Relaxed structures from a DFT study of the Ir2Si-terminated MnP-type IrSi(101) / 7.3 F atoms per nm² / Ir2Si-terminated MnP-type IrSi(101) junction

They can include metastable forms and reference structures, such as a clean host or a free molecule. Learned potentials proposed many of the starting structures, and made any amorphous part.

The stack (F6Ir72Si72), relaxed in r2SCAN under constraints:
150
Lattice="8.978 0 0 -3.537 9.0969 0 0 0 39" pbc="T T F"
Ir 0.856 2.078 6.511
Ir 5.336 2.075 6.5
Ir -0.323 5.111 6.511
Ir 4.157 5.107 6.5
Ir -1.502 8.143 6.511
Ir 2.978 8.139 6.5
Si 7.606 2.957 6.714
Si 6.427 5.989 6.714
Si 5.248 9.022 6.714
Si 3.153 1.226 7.238
Si 1.974 4.258 7.238
Si 0.795 7.29 7.238
Si 5.537 0.408 8.221
Si 4.358 3.44 8.221
Si 3.179 6.472 8.221
Si -0.095 1.709 8.745
Si -1.274 4.741 8.745
Si -2.452 7.773 8.745
Ir 6.655 2.587 8.947
Ir 5.476 5.62 8.947
Ir 4.297 8.652 8.947
Ir 2.175 2.591 8.959
Ir 0.996 5.623 8.959
Ir -0.183 8.656 8.959
Ir 0.958 0.372 10.652
Ir 5.456 0.376 10.664
Ir -0.221 3.405 10.652
Ir 4.277 3.408 10.664
Ir -1.4 6.437 10.652
Ir 3.098 6.441 10.664
Si 3.227 1.255 10.866
Si 2.048 4.287 10.866
Si 0.869 7.319 10.866
Si 6.574 2.556 11.39
Si 5.395 5.588 11.39
Si 4.216 8.62 11.39
Si -0.023 1.735 12.389
Si -1.207 4.772 12.351
Si -2.348 7.808 12.386
Si 2.151 6.062 12.83
Si 4.501 0.034 12.92
Si 3.326 3.026 12.924
Ir 6.748 0.968 13.13
Ir 1.105 3.886 13.073
Ir 5.563 3.902 13.14
Ir 4.47 6.916 13.06
Ir -0.025 6.981 13.066
Ir 2.249 0.893 13.153
Ir -1.265 4.824 14.711
Ir 2.196 7.708 14.75
Ir 3.199 4.904 14.765
Ir -2.347 7.608 14.785
Ir 4.356 1.597 14.903
Ir -0.181 1.819 14.863
Si 4.438 8.63 14.875
Si 6.587 2.692 15.115
Si 5.424 5.614 15.122
Si 0.974 4.086 15.457
Si -0.094 6.817 15.486
Si 2.049 0.779 15.7
Si 3.369 3.148 16.386
Si 1.085 8.958 16.419
Si 2.362 6.167 16.562
F 5.447 5.564 16.907
Si 7.927 1.56 17.107
Ir 5.693 2.343 17.235
Ir 1.096 2.63 17.278
Ir 0.28 5.401 17.428
Ir -0.858 8.065 17.39
F 8.066 0.005 17.499
F 3.35 6.604 17.734
F 2.018 9.028 17.75
Si 5.542 4.349 18.299
Si 2.315 1.019 18.402
Ir -1.166 3.405 18.64
Ir 3.482 3.128 18.775
Ir -1.949 6.036 18.989
Si 0.621 7.076 19.227
F 2.053 7.639 19.673
F 4.59 8.802 19.954
Ir 1.217 2.384 20.213
Ir 0.205 5.057 20.24
Ir -1.048 8.469 20.168
Ir 5.759 2.325 20.258
Si 2.446 4.551 20.439
Ir 4.695 5.334 20.359
Si 3.578 1.413 20.541
Si 0.351 0.275 20.855
Si -1.066 2.966 20.938
Si -2.201 6.211 21.244
Si 6.688 0.897 21.978
Si 5.537 3.908 21.983
Si 4.372 7.025 22.005
Si 1.017 5.739 22.422
Si -0.102 8.646 22.441
Si 2.267 2.705 22.503
Ir -2.474 8.057 22.646
Ir -0.063 1.745 22.696
Ir 4.482 1.671 22.73
Ir -1.151 4.622 22.675
Ir 3.226 4.947 22.722
Ir 2.237 7.89 22.781
Ir -0.012 7.006 24.347
Ir 2.348 0.956 24.405
Ir 6.803 1.064 24.438
Ir 1.18 3.995 24.403
Ir 5.642 3.965 24.396
Ir 4.565 6.939 24.432
Si 0.023 0.074 24.631
Si -1.072 3.125 24.639
Si -2.22 6.104 24.553
Si 3.352 4.838 25.144
Si 2.206 7.886 25.14
Si 4.505 1.795 25.158
Si 2.155 2.626 26.113
Si 0.976 5.659 26.113
Si -0.203 8.691 26.113
Si 7.787 1.325 26.638
Si 6.608 4.358 26.638
Si 5.429 7.39 26.638
Ir 1.038 0.446 26.84
Ir -0.141 3.479 26.84
Ir -1.32 6.511 26.84
Ir 5.517 0.443 26.851
Ir 4.338 3.475 26.851
Ir 3.159 6.507 26.851
Ir 6.735 2.661 28.545
Ir 5.556 5.694 28.545
Ir 4.377 8.726 28.545
Ir 2.236 2.658 28.556
Ir 1.057 5.69 28.556
Ir -0.122 8.722 28.556
Si 4.465 1.779 28.758
Si 3.286 4.811 28.758
Si 2.107 7.844 28.758
Si 1.119 0.478 29.283
Si -0.06 3.51 29.283
Si -1.239 6.543 29.283
Si 7.713 1.296 30.265
Si 6.534 4.329 30.265
Si 5.355 7.361 30.265
Si 3.187 3.028 30.79
Si 2.008 6.06 30.79
Si 0.829 9.092 30.79
Ir 0.918 2.145 31.004
Ir 5.416 2.149 30.992
Ir -0.261 5.177 31.004
Ir 4.237 5.181 30.992
Ir -1.44 8.21 31.004
Ir 3.058 8.213 30.992

The stack (F6Ir72Si72), relaxed in r2SCAN under constraints:
150
Lattice="8.978 0 0 -3.537 9.0969 0 0 0 39" pbc="T T F"
Ir 0.856 2.078 6.511
Ir 5.336 2.075 6.5
Ir -0.323 5.111 6.511
Ir 4.157 5.107 6.5
Ir -1.502 8.143 6.511
Ir 2.978 8.139 6.5
Si 7.606 2.957 6.714
Si 6.427 5.989 6.714
Si 5.248 9.022 6.714
Si 3.153 1.226 7.238
Si 1.974 4.258 7.238
Si 0.795 7.29 7.238
Si 5.537 0.408 8.221
Si 4.358 3.44 8.221
Si 3.179 6.472 8.221
Si -0.095 1.709 8.745
Si -1.274 4.741 8.745
Si -2.452 7.773 8.745
Ir 6.655 2.587 8.947
Ir 5.476 5.62 8.947
Ir 4.297 8.652 8.947
Ir 2.175 2.591 8.959
Ir 0.996 5.623 8.959
Ir -0.183 8.656 8.959
Ir 0.958 0.372 10.652
Ir 5.456 0.376 10.664
Ir -0.221 3.405 10.652
Ir 4.277 3.408 10.664
Ir -1.4 6.437 10.652
Ir 3.098 6.441 10.664
Si 3.227 1.255 10.866
Si 2.048 4.287 10.866
Si 0.869 7.319 10.866
Si 6.574 2.556 11.39
Si 5.395 5.588 11.39
Si 4.216 8.62 11.39
Si -0.041 1.733 12.392
Si -1.219 4.77 12.354
Si -2.317 7.823 12.382
Si 2.2 6.047 12.838
Si 3.326 3.049 12.891
Si 4.464 0.028 12.953
Ir 2.222 0.966 13.143
Ir 1.077 3.905 13.082
Ir 5.585 3.904 13.115
Ir 0.014 6.906 13.061
Ir 4.492 6.904 13.077
Ir 6.715 0.979 13.152
Ir -1.301 4.866 14.723
Ir 3.227 4.81 14.773
Ir 2.212 7.643 14.752
Ir -2.308 7.683 14.753
Ir -0.187 1.749 14.888
Ir 4.28 1.772 14.892
Si 4.403 8.615 14.861
Si 6.598 2.729 15.126
Si 5.429 5.645 15.176
Si 0.936 4.062 15.474
Si -0.076 6.833 15.479
Si 2.062 0.827 15.728
Si 1.068 9.021 16.313
Si 3.326 3.178 16.509
Si 2.351 6.121 16.538
F 5.447 5.893 16.824
Si 7.895 1.569 17.134
Ir 5.661 2.361 17.223
Ir 1.068 2.629 17.324
Ir 0.236 5.412 17.414
Ir -0.874 8.075 17.374
F 8.012 0.015 17.53
F 1.98 9.005 17.674
F 3.299 6.527 17.755
Si 2.165 0.941 18.517
Si 5.499 4.165 18.56
Ir -1.186 3.415 18.678
Ir 3.402 3.072 18.857
Ir -2.105 6.02 18.853
Si 0.763 7.123 19.044
F 2.147 7.677 19.615
F 4.684 8.832 19.972
Ir 1.093 2.483 20.218
Ir 0.062 5.286 20.245
Ir -1.013 8.222 20.204
Ir 5.684 2.287 20.304
Ir 4.563 5.363 20.387
Si 2.304 4.592 20.462
Si 3.486 1.316 20.556
Si 0.483 0.304 20.833
Si -1.148 2.998 20.984
Si -2.279 6.212 21.172
Si 6.665 0.889 22.003
Si 5.432 3.918 21.991
Si 4.322 7.062 22.027
Si 2.205 2.72 22.503
Si 0.926 5.759 22.458
Si -0.158 8.609 22.48
Ir 4.396 1.636 22.73
Ir -0.111 1.749 22.706
Ir -1.256 4.664 22.68
Ir 3.13 4.976 22.738
Ir -2.522 8.034 22.671
Ir 2.182 7.894 22.809
Ir 2.279 0.957 24.426
Ir 1.101 4.008 24.419
Ir 5.558 3.957 24.401
Ir -0.089 7.001 24.373
Ir 4.491 6.951 24.449
Ir 6.733 1.074 24.451
Si 8.938 0.084 24.632
Si -1.143 3.135 24.64
Si -2.307 6.103 24.582
Si 4.431 1.799 25.167
Si 3.279 4.842 25.157
Si 2.133 7.89 25.162
Si 2.08 2.629 26.129
Si 0.901 5.662 26.129
Si -0.278 8.694 26.129
Si 7.712 1.328 26.654
Si 6.533 4.361 26.654
Si 5.354 7.393 26.654
Ir 0.963 0.449 26.856
Ir 5.442 0.446 26.867
Ir -0.216 3.482 26.856
Ir 4.263 3.478 26.867
Ir -1.395 6.514 26.856
Ir 3.084 6.51 26.867
Ir 2.161 2.661 28.572
Ir 6.66 2.664 28.561
Ir 0.982 5.693 28.572
Ir 5.481 5.697 28.561
Ir -0.197 8.725 28.572
Ir 4.302 8.729 28.561
Si 4.39 1.782 28.774
Si 3.211 4.814 28.774
Si 2.032 7.847 28.774
Si 1.044 0.481 29.299
Si -0.135 3.513 29.299
Si -1.314 6.546 29.299
Si 7.638 1.299 30.281
Si 6.459 4.332 30.281
Si 5.28 7.364 30.281
Si 3.112 3.031 30.806
Si 1.933 6.063 30.806
Si 0.754 9.095 30.806
Ir 0.843 2.148 31.02
Ir 5.341 2.152 31.008
Ir -0.336 5.18 31.02
Ir 4.162 5.184 31.008
Ir -1.515 8.213 31.02
Ir 2.983 8.216 31.008

The stack (F6Ir72Si72), relaxed in r2SCAN under constraints:
150
Lattice="8.978 0 0 -3.537 9.0969 0 0 0 39" pbc="T T F"
Ir 0.856 2.078 6.511
Ir 5.336 2.075 6.5
Ir -0.323 5.111 6.511
Ir 4.157 5.107 6.5
Ir -1.502 8.143 6.511
Ir 2.978 8.139 6.5
Si 7.606 2.957 6.714
Si 6.427 5.989 6.714
Si 5.248 9.022 6.714
Si 3.153 1.226 7.238
Si 1.974 4.258 7.238
Si 0.795 7.29 7.238
Si 5.537 0.408 8.221
Si 4.358 3.44 8.221
Si 3.179 6.472 8.221
Si -0.095 1.709 8.745
Si -1.274 4.741 8.745
Si -2.452 7.773 8.745
Ir 6.655 2.587 8.947
Ir 5.476 5.62 8.947
Ir 4.297 8.652 8.947
Ir 2.175 2.591 8.959
Ir 0.996 5.623 8.959
Ir -0.183 8.656 8.959
Ir 0.958 0.372 10.652
Ir 5.456 0.376 10.664
Ir -0.221 3.405 10.652
Ir 4.277 3.408 10.664
Ir -1.4 6.437 10.652
Ir 3.098 6.441 10.664
Si 3.227 1.255 10.866
Si 2.048 4.287 10.866
Si 0.869 7.319 10.866
Si 6.574 2.556 11.39
Si 5.395 5.588 11.39
Si 4.216 8.62 11.39
Si -1.221 4.783 12.342
Si -2.329 7.822 12.35
Si -0.017 1.725 12.376
Si 4.443 0.015 12.941
Si 3.32 3.088 12.887
Si 2.194 6.049 12.871
Ir 6.735 0.872 13.123
Ir 2.255 1.014 13.127
Ir 1.069 3.908 13.113
Ir 5.576 3.919 13.117
Ir -0.002 6.899 13.063
Ir 4.451 6.923 13.086
Ir -1.365 4.972 14.706
Ir -2.339 7.853 14.699
Si 6.844 2.637 14.79
Ir 2.129 7.641 14.846
Ir -0.088 1.496 14.894
Ir 4.282 1.858 14.924
Ir 3.254 4.843 14.86
Si 4.281 8.552 14.879
Si 0.782 4.018 15.443
Si 5.344 5.994 15.424
Si -0.153 6.891 15.447
Si 2.155 0.87 15.718
Ir 5.645 3.856 16.331
Si 4.564 0.009 16.36
Si 3.299 3.176 16.6
Si 2.143 6.04 16.569
F 5.121 6.795 16.888
Si 7.925 1.522 17.112
Ir 0.998 2.633 17.298
Ir -0.023 5.362 17.318
Ir -0.974 8.062 17.325
F 7.76 0.001 17.547
F 5.345 0.526 17.672
F 3.023 6.276 17.885
Si 1.846 0.807 18.52
Ir 7.49 3.304 18.486
Si 5.172 3.814 18.567
Ir 6.509 5.822 18.627
Ir 3.092 2.915 18.97
Si 0.479 7.035 18.969
F 1.831 7.744 19.409
F 4.354 8.688 19.942
Ir 0.674 2.351 20.139
Ir -0.29 5.19 20.122
Ir -1.373 8.01 20.123
Ir 5.387 2.097 20.305
Ir 4.218 5.198 20.306
Si 1.938 4.454 20.409
Si 3.165 1.11 20.527
Si 0.172 0.15 20.788
Si 7.488 2.863 20.918
Si 6.341 6.046 21.005
Si 5.09 3.764 21.92
Si 3.984 6.893 21.948
Si 6.361 0.706 21.972
Si 1.865 2.547 22.444
Si 0.57 5.616 22.363
Si -0.5 8.412 22.422
Ir -1.614 4.547 22.586
Ir -2.85 7.825 22.604
Ir 4.044 1.43 22.681
Ir -0.432 1.584 22.661
Ir 2.771 4.814 22.664
Ir 1.852 7.718 22.753
Ir 5.21 3.787 24.326
Ir -0.428 6.82 24.311
Ir 1.934 0.78 24.375
Ir 6.387 0.915 24.393
Ir 0.752 3.852 24.352
Ir 4.147 6.776 24.381
Si 6.323 5.934 24.531
Si 7.492 2.981 24.561
Si 5.059 9.006 24.563
Si 4.084 1.628 25.11
Si 2.932 4.673 25.091
Si 1.789 7.718 25.104
Si 1.734 2.458 26.066
Si 0.555 5.49 26.066
Si -0.624 8.523 26.066
Si 7.365 1.157 26.59
Si 6.187 4.189 26.59
Si 5.008 7.222 26.59
Ir 0.616 0.278 26.793
Ir 5.096 0.275 26.804
Ir -0.563 3.311 26.793
Ir 3.917 3.307 26.804
Ir -1.742 6.343 26.793
Ir 2.738 6.339 26.804
Ir 1.815 2.49 28.509
Ir 6.313 2.493 28.497
Ir 0.636 5.522 28.509
Ir 5.134 5.526 28.497
Ir -0.543 8.554 28.509
Ir 3.955 8.558 28.497
Si 4.044 1.611 28.711
Si 2.865 4.643 28.711
Si 1.686 7.676 28.711
Si 0.697 0.31 29.236
Si -0.482 3.342 29.236
Si -1.661 6.375 29.236
Si 7.291 1.128 30.218
Si 6.112 4.16 30.218
Si 4.933 7.193 30.218
Si 2.766 2.859 30.743
Si 1.587 5.892 30.743
Si 0.408 8.924 30.743
Ir 4.995 1.981 30.945
Ir 3.816 5.013 30.945
Ir 2.637 8.045 30.945
Ir 0.496 1.977 30.956
Ir -0.683 5.009 30.956
Ir -1.862 8.042 30.956

The stack (F6Ir72Si72), relaxed in r2SCAN under constraints:
150
Lattice="8.978 0 0 -3.537 9.0969 0 0 0 39" pbc="T T F"
Ir 0.856 2.078 6.511
Ir 5.336 2.075 6.5
Ir -0.323 5.111 6.511
Ir 4.157 5.107 6.5
Ir -1.502 8.143 6.511
Ir 2.978 8.139 6.5
Si 7.606 2.957 6.714
Si 6.427 5.989 6.714
Si 5.248 9.022 6.714
Si 3.153 1.226 7.238
Si 1.974 4.258 7.238
Si 0.795 7.29 7.238
Si 5.537 0.408 8.221
Si 4.358 3.44 8.221
Si 3.179 6.472 8.221
Si -0.095 1.709 8.745
Si -1.274 4.741 8.745
Si -2.452 7.773 8.745
Ir 6.655 2.587 8.947
Ir 5.476 5.62 8.947
Ir 4.297 8.652 8.947
Ir 2.175 2.591 8.959
Ir 0.996 5.623 8.959
Ir -0.183 8.656 8.959
Ir 0.958 0.372 10.652
Ir 5.456 0.376 10.664
Ir -0.221 3.405 10.652
Ir 4.277 3.408 10.664
Ir -1.4 6.437 10.652
Ir 3.098 6.441 10.664
Si 3.227 1.255 10.866
Si 2.048 4.287 10.866
Si 0.869 7.319 10.866
Si 6.574 2.556 11.39
Si 5.395 5.588 11.39
Si 4.216 8.62 11.39
Si -1.19 4.75 12.335
Si -0.039 1.743 12.387
Si -2.302 7.856 12.384
Si 3.353 3.077 12.857
Si 2.197 6.047 12.885
Si 4.382 0.002 12.955
Ir 6.644 0.929 13.114
Ir 2.207 1.055 13.144
Ir 1.167 3.906 13.111
Ir 5.593 3.891 13.115
Ir -0.035 6.857 13.126
Ir 4.463 6.903 13.067
Ir -1.14 4.523 14.684
Ir -2.469 8.027 14.736
Si 4.241 8.627 14.772
Ir -0.219 1.655 14.904
Si 6.568 2.467 14.95
Ir 3.299 4.816 14.892
Si 5.804 5.791 14.882
Ir 2.146 7.601 14.869
Ir 4.2 1.897 14.959
Si -0.319 6.711 15.48
Si 1.066 4.194 15.572
Si 2.053 0.925 15.772
Si 0.921 9.036 16.33
Ir 5.618 3.986 16.411
Si 3.241 6.472 16.528
Si 3.302 3.194 16.698
Si 7.828 1.613 17.163
F 4.631 6.967 17.196
Ir 0.93 2.642 17.32
Ir -1.06 8.013 17.305
Ir -0.232 5.266 17.385
F 7.613 0.103 17.576
F 5.207 0.495 17.647
F 2.619 6.013 17.925
Si 1.746 0.763 18.538
Ir 7.36 3.295 18.618
Si 5.045 3.769 18.618
Ir 6.369 5.782 18.604
Si 0.403 6.97 18.904
Ir 2.979 2.847 19.033
F 1.74 7.704 19.371
F 4.278 8.639 19.962
Ir -1.442 7.968 20.136
Ir 0.525 2.326 20.155
Ir -0.425 5.21 20.167
Ir 4.059 5.16 20.33
Ir 5.327 2.098 20.383
Si 3.149 1.03 20.531
Si 1.783 4.39 20.459
Si 0.117 0.09 20.786
Si 6.167 6.054 20.925
Si 7.416 2.897 21.121
Si 6.282 0.676 22.016
Si 4.958 3.763 21.971
Si 3.851 6.854 21.983
Si 0.447 5.611 22.397
Si -0.598 8.375 22.444
Si 1.757 2.489 22.47
Ir -1.814 4.734 22.642
Ir -2.931 7.698 22.634
Ir -0.476 1.421 22.705
Ir 3.94 1.392 22.717
Ir 2.638 4.771 22.706
Ir 1.742 7.696 22.791
Ir 1.835 0.726 24.414
Ir 6.289 0.874 24.43
Ir 0.605 3.831 24.368
Ir 5.084 3.775 24.371
Ir 4.027 6.742 24.422
Ir -0.526 6.815 24.373
Si 7.369 2.959 24.549
Si 6.203 5.919 24.618
Si 4.957 8.958 24.613
Si 3.983 1.594 25.145
Si 2.807 4.637 25.133
Si 1.673 7.682 25.149
Si 1.62 2.424 26.107
Si 0.441 5.456 26.107
Si -0.738 8.488 26.107
Si 7.252 1.123 26.631
Si 6.073 4.155 26.631
Si 4.894 7.187 26.631
Ir 0.503 0.244 26.834
Ir 4.983 0.24 26.845
Ir -0.676 3.276 26.834
Ir 3.804 3.272 26.845
Ir -1.855 6.308 26.834
Ir 2.625 6.305 26.845
Ir 1.702 2.455 28.55
Ir 6.2 2.459 28.538
Ir 0.523 5.487 28.55
Ir 5.021 5.491 28.538
Ir -0.656 8.52 28.55
Ir 3.842 8.523 28.538
Si 3.93 1.576 28.752
Si 2.751 4.609 28.752
Si 1.572 7.641 28.752
Si 0.584 0.275 29.277
Si -0.595 3.308 29.277
Si -1.774 6.34 29.277
Si 7.178 1.094 30.259
Si 5.999 4.126 30.259
Si 4.82 7.158 30.259
Si 2.653 2.825 30.784
Si 1.474 5.857 30.784
Si 0.295 8.89 30.784
Ir 0.383 1.942 30.997
Ir 4.881 1.946 30.986
Ir -0.796 4.975 30.997
Ir 3.702 4.978 30.986
Ir -1.975 8.007 30.997
Ir 2.523 8.011 30.986

The stack (F6Ir71Si71), relaxed in r2SCAN under constraints:
148
Lattice="8.978 0 0 -3.537 9.0969 0 0 0 39" pbc="T T F"
Ir 0.856 2.078 6.511
Ir 5.336 2.075 6.5
Ir -0.323 5.111 6.511
Ir 4.157 5.107 6.5
Ir -1.502 8.143 6.511
Ir 2.978 8.139 6.5
Si 7.606 2.957 6.714
Si 6.427 5.989 6.714
Si 5.248 9.022 6.714
Si 3.153 1.226 7.238
Si 1.974 4.258 7.238
Si 0.795 7.29 7.238
Si 5.537 0.408 8.221
Si 4.358 3.44 8.221
Si 3.179 6.472 8.221
Si -0.095 1.709 8.745
Si -1.274 4.741 8.745
Si -2.452 7.773 8.745
Ir 6.655 2.587 8.947
Ir 5.476 5.62 8.947
Ir 4.297 8.652 8.947
Ir 2.175 2.591 8.959
Ir 0.996 5.623 8.959
Ir -0.183 8.656 8.959
Ir 0.958 0.372 10.652
Ir 5.456 0.376 10.664
Ir -0.221 3.405 10.652
Ir 4.277 3.408 10.664
Ir -1.4 6.437 10.652
Ir 3.098 6.441 10.664
Si 3.227 1.255 10.866
Si 2.048 4.287 10.866
Si 0.869 7.319 10.866
Si 6.574 2.556 11.39
Si 5.395 5.588 11.39
Si 4.216 8.62 11.39
Si 0.025 1.767 12.393
Si -1.207 4.77 12.401
Si -2.386 7.78 12.371
Si 4.546 0.003 12.868
Si 3.267 3.013 12.93
Si 2.17 6.133 12.872
Ir 2.283 0.759 13.123
Ir 6.81 0.946 13.089
Ir 5.582 3.875 13.099
Ir 1.098 4.05 13.105
Ir -0.1 6.948 13.091
Ir 4.448 6.958 13.087
Ir 2.075 7.82 14.677
Ir 4.465 1.646 14.786
Ir -0.101 1.905 14.767
Ir -1.274 4.681 14.816
Ir 3.203 4.9 14.852
Ir -2.436 7.589 14.852
Si 5.466 5.501 14.958
Si 4.407 8.757 15.034
Si 6.616 2.569 15.212
Si 2.126 0.86 15.53
Si 1.015 3.98 15.574
Si -0.15 6.94 15.57
Si 4.593 0.019 16.436
Si 3.459 3.088 16.357
Si 2.249 6.278 16.523
F 6.791 2.488 17.091
Si 5.559 7.482 17.052
Ir 3.324 8.344 17.13
Ir 1.357 2.335 17.25
Ir 0.225 5.366 17.296
Ir -1.11 8.396 17.259
F 5.481 5.921 17.445
F 4.461 3.348 17.593
Si 6.888 1.349 18.423
F -1.384 4.582 18.373
Ir 0.006 0.258 18.503
Ir 4.602 0.253 18.724
Si 1.771 4.167 18.781
F 3.168 4.914 19.002
F 5.806 5.892 19.841
Ir 1.102 2.329 20.036
Ir -1.242 8.643 19.999
Ir 0.012 5.158 20.09
Ir 3.271 8.321 20.075
Ir 5.732 2.375 20.216
Si 0.91 7.422 20.206
Si 3.382 1.673 20.303
Si -1.896 6.475 20.644
Si 8.964 0.013 20.788
Si -1.171 3.193 21.03
Si 6.531 0.865 21.765
Si 5.409 4.095 21.838
Si 4.224 6.984 21.782
Si 0.921 5.61 22.208
Si 1.962 2.82 22.258
Si -0.221 8.853 22.288
Ir -0.155 1.641 22.504
Ir 4.157 2.054 22.532
Ir -1.465 5.053 22.528
Ir 1.917 7.731 22.47
Ir -2.536 7.866 22.522
Ir 3.262 4.928 22.605
Ir 2.183 1.019 24.227
Ir 6.623 0.953 24.184
Ir 0.969 4.047 24.164
Ir -0.171 7.075 24.223
Ir 4.267 7.183 24.239
Ir 5.545 3.973 24.262
Si 8.906 0.144 24.449
Si 7.732 3.12 24.359
Si 6.475 6.206 24.442
Si 1.966 7.915 24.936
Si 4.351 1.861 24.956
Si 3.197 4.911 24.959
Si 1.967 2.682 25.926
Si 0.788 5.714 25.926
Si -0.391 8.746 25.926
Si 7.599 1.38 26.451
Si 6.42 4.413 26.451
Si 5.241 7.445 26.451
Ir 0.849 0.502 26.653
Ir 5.329 0.498 26.664
Ir -0.33 3.534 26.653
Ir 4.15 3.53 26.664
Ir -1.509 6.566 26.653
Ir 2.971 6.563 26.664
Ir 2.048 2.713 28.369
Ir 6.546 2.717 28.357
Ir 0.869 5.745 28.369
Ir 5.367 5.749 28.357
Ir -0.31 8.778 28.369
Ir 4.188 8.781 28.357
Si 4.277 1.834 28.571
Si 3.098 4.867 28.571
Si 1.919 7.899 28.571
Si 0.931 0.533 29.096
Si -0.248 3.566 29.096
Si -1.427 6.598 29.096
Si 7.524 1.352 30.078
Si 6.345 4.384 30.078
Si 5.166 7.416 30.078
Si 4.178 0.051 30.603
Si 2.999 3.083 30.603
Si 1.82 6.115 30.603
Ir 0.729 2.2 30.816
Ir 5.228 2.204 30.805
Ir -0.45 5.233 30.816
Ir 4.049 5.236 30.805
Ir -1.629 8.265 30.816
Ir 2.87 8.269 30.805

The stack (F6Ir72Si72), relaxed in r2SCAN under constraints:
150
Lattice="8.978 0 0 -3.537 9.0969 0 0 0 39" pbc="T T F"
Ir 0.856 2.078 6.511
Ir 5.336 2.075 6.5
Ir -0.323 5.111 6.511
Ir 4.157 5.107 6.5
Ir -1.502 8.143 6.511
Ir 2.978 8.139 6.5
Si 7.606 2.957 6.714
Si 6.427 5.989 6.714
Si 5.248 9.022 6.714
Si 3.153 1.226 7.238
Si 1.974 4.258 7.238
Si 0.795 7.29 7.238
Si 5.537 0.408 8.221
Si 4.358 3.44 8.221
Si 3.179 6.472 8.221
Si -0.095 1.709 8.745
Si -1.274 4.741 8.745
Si -2.452 7.773 8.745
Ir 6.655 2.587 8.947
Ir 5.476 5.62 8.947
Ir 4.297 8.652 8.947
Ir 2.175 2.591 8.959
Ir 0.996 5.623 8.959
Ir -0.183 8.656 8.959
Ir 0.958 0.372 10.652
Ir 5.456 0.376 10.664
Ir -0.221 3.405 10.652
Ir 4.277 3.408 10.664
Ir -1.4 6.437 10.652
Ir 3.098 6.441 10.664
Si 3.227 1.255 10.866
Si 2.048 4.287 10.866
Si 0.869 7.319 10.866
Si 6.574 2.556 11.39
Si 5.395 5.588 11.39
Si 4.216 8.62 11.39
Si 0.029 1.75 12.38
Si -1.197 4.775 12.39
Si -2.405 7.797 12.365
Si 3.292 3.017 12.921
Si 2.12 6.122 12.889
Si 1.029 9.084 12.866
Ir 2.351 0.793 13.092
Ir 6.822 0.876 13.094
Ir 5.567 3.863 13.077
Ir 1.098 3.98 13.111
Ir -0.144 6.999 13.13
Ir 4.405 7.02 13.11
Ir 4.53 1.562 14.813
Ir 0.015 1.675 14.764
Ir -1.334 4.617 14.776
Ir 3.221 4.919 14.803
Ir 2.024 7.81 14.8
Ir -2.494 7.88 14.85
Si 5.514 5.619 14.872
Si 6.688 2.526 14.984
Si 4.243 8.72 15.152
Si 2.267 0.86 15.528
Si 0.982 3.834 15.55
Si -0.252 7.027 15.633
Si 3.456 3.1 16.227
Si 2.18 6.147 16.48
Si 4.668 0.061 16.596
Ir 0.087 5.26 17.087
Si 5.623 7.649 17.087
Ir 1.489 2.267 17.329
F 7.042 2.33 17.335
F 5.496 6.061 17.343
F 4.799 3.511 17.415
Ir 3.368 8.322 17.362
Ir -1.088 8.54 17.382
F 6.918 4.533 18.291
Si 6.975 1.288 18.62
Ir 0.107 0.247 18.718
Si 1.643 4.125 18.749
Ir 2.073 6.377 18.775
Ir 4.694 0.186 18.909
Si 5.549 3.967 18.888
F 4.347 4.949 19.231
F 6.234 6.066 19.977
Ir 1.234 2.321 20.209
Ir -1.129 8.703 20.248
Ir 3.379 8.28 20.31
Ir 5.823 2.346 20.405
Si 3.517 1.718 20.466
Ir 0.344 5.082 20.535
Si 0.951 7.448 20.54
Si -1.51 6.464 20.936
Si 0.088 0.005 21.03
Si -1.012 3.162 21.234
Si 4.369 6.942 22.024
Si 6.719 0.823 22.072
Si 5.571 4.041 22.103
Si 2.123 2.799 22.449
Si -0.085 8.852 22.555
Si 1.067 5.613 22.674
Ir -2.393 7.839 22.741
Ir 0.023 1.626 22.762
Ir 4.331 1.996 22.764
Ir -1.315 4.982 22.824
Ir 2.064 7.726 22.756
Ir 3.419 4.872 22.864
Ir 1.156 3.946 24.447
Ir 6.799 0.915 24.465
Ir 2.346 1.009 24.483
Ir 5.697 3.937 24.533
Ir -0.035 7.063 24.494
Ir 4.424 7.161 24.491
Si -1.089 3.077 24.635
Si 0.102 0.113 24.704
Si -2.356 6.173 24.698
Si 4.518 1.83 25.209
Si 3.367 4.876 25.225
Si 2.123 7.882 25.213
Si 2.129 2.647 26.193
Si 0.95 5.679 26.193
Si -0.229 8.712 26.193
Si 7.761 1.346 26.718
Si 6.582 4.378 26.718
Si 5.403 7.411 26.718
Ir 1.012 0.467 26.92
Ir 5.491 0.463 26.931
Ir -0.167 3.499 26.92
Ir 4.312 3.496 26.931
Ir -1.346 6.532 26.92
Ir 3.134 6.528 26.931
Ir 2.211 2.678 28.636
Ir 6.709 2.682 28.625
Ir 1.032 5.711 28.636
Ir 5.53 5.714 28.625
Ir -0.147 8.743 28.636
Ir 4.351 8.747 28.625
Si 4.439 1.8 28.838
Si 3.26 4.832 28.838
Si 2.081 7.864 28.838
Si 1.093 0.499 29.363
Si -0.086 3.531 29.363
Si -1.265 6.563 29.363
Si 7.687 1.317 30.345
Si 6.508 4.349 30.345
Si 5.329 7.382 30.345
Si 4.341 0.016 30.87
Si 3.162 3.048 30.87
Si 1.983 6.081 30.87
Ir 0.892 2.166 31.084
Ir 5.39 2.169 31.072
Ir -0.287 5.198 31.084
Ir 4.211 5.202 31.072
Ir -1.466 8.23 31.084
Ir 3.032 8.234 31.072
